Relaxed crystal structures

K2ZnBr3Cl (P21/m), relaxed in r2SCAN+rVV10:
{"group": "P2_1/m", "cell": {"a": 6.823, "b": 7.349, "c": 9.102, "beta": 109.18}, "sites": [["K", "2e", 0.194, 0.25, 0.0406], ["K", "2e", 0.3055, 0.25, 0.5786], ["Zn", "2e", 0.7866, 0.25, 0.2192], ["Br", "2e", 0.6196, 0.25, 0.9395], ["Br", "4f", -0.0155, 0.4926, 0.7193], ["Cl", "2e", 0.561, 0.25, 0.3513]]}

K2ZnCl2F2 (I4/mmm), relaxed in r2SCAN+rVV10:
{"group": "I4/mmm", "cell": {"a": 4.252, "c": 14.748}, "sites": [["K", "4e", 0, 0, 0.3759], ["Zn", "2a", 0, 0, 0], ["Cl", "4e", 0, 0, 0.1603], ["F", "4c", 0, 0.5, 0]]}

KZnAsO4 (I-4), relaxed in r2SCAN+rVV10:
{"group": "I-4", "cell": {"a": 5.566, "c": 7.587}, "sites": [["K", "2a", 0, 0, 0], ["Zn", "2b", 0, 0, 0.5], ["As", "2c", 0, 0.5, 0.25], ["O", "8g", 0.1213, 0.2746, 0.3695]]}

K2ZnI4 (P21/m), relaxed in r2SCAN+rVV10:
{"group": "P2_1/m", "cell": {"a": 7.744, "b": 8.016, "c": 9.458, "beta": 108.03}, "sites": [["K", "2e", 0.223, 0.25, 0.0546], ["K", "2e", 0.2566, 0.25, 0.5659], ["Zn", "2e", 0.7804, 0.25, 0.1992], ["I", "2e", 0.5864, 0.25, 0.3806], ["I", "2e", 0.5954, 0.25, 0.9173], ["I", "4f", -0.0033, 0.0042, 0.7414]]}

RbKZnI4 (P21/m), relaxed in r2SCAN+rVV10:
{"group": "P2_1/m", "cell": {"a": 7.707, "b": 8.033, "c": 9.849, "beta": 108.66}, "sites": [["Rb", "2e", 0.2345, 0.25, 0.4303], ["K", "2e", 0.2786, 0.25, 0.9481], ["Zn", "2e", 0.71, 0.25, 0.802], ["I", "2e", 0.9006, 0.25, 0.0732], ["I", "2e", 0.9064, 0.25, 0.6298], ["I", "4f", 0.5115, 0.4946, 0.254]]}

KZnPO4 (Pna21), relaxed in r2SCAN+rVV10:
{"group": "Pna2_1", "cell": {"a": 8.382, "b": 8.932, "c": 5.291}, "sites": [["K", "4a", 0.0029, 0.2403, 0], ["Zn", "4a", 0.2004, 0.5832, 0.0099], ["P", "4a", 0.2104, 0.4242, 0.5058], ["O", "4a", 0.0294, 0.4249, 0.4744], ["O", "4a", 0.2126, 0.9345, 0.7403], ["O", "4a", 0.2366, 0.7808, 0.1444], ["O", "4a", 0.2339, 0.0603, 0.1631]]}

Na2ZnCl2F2 (I4/mmm), relaxed in r2SCAN+rVV10:
{"group": "I4/mmm", "cell": {"a": 4.01, "c": 14.339}, "sites": [["Na", "4e", 0, 0, 0.3709], ["Zn", "2a", 0, 0, 0], ["Cl", "4e", 0, 0, 0.1675], ["F", "4c", 0, 0.5, 0]]}

Cs2ZnF4 (I4/mmm), relaxed in r2SCAN+rVV10:
{"group": "I4/mmm", "cell": {"a": 4.228, "c": 14.354}, "sites": [["Cs", "4e", 0, 0, 0.3511], ["Zn", "2a", 0, 0, 0], ["F", "4c", 0, 0.5, 0], ["F", "4e", 0, 0, 0.1374]]}
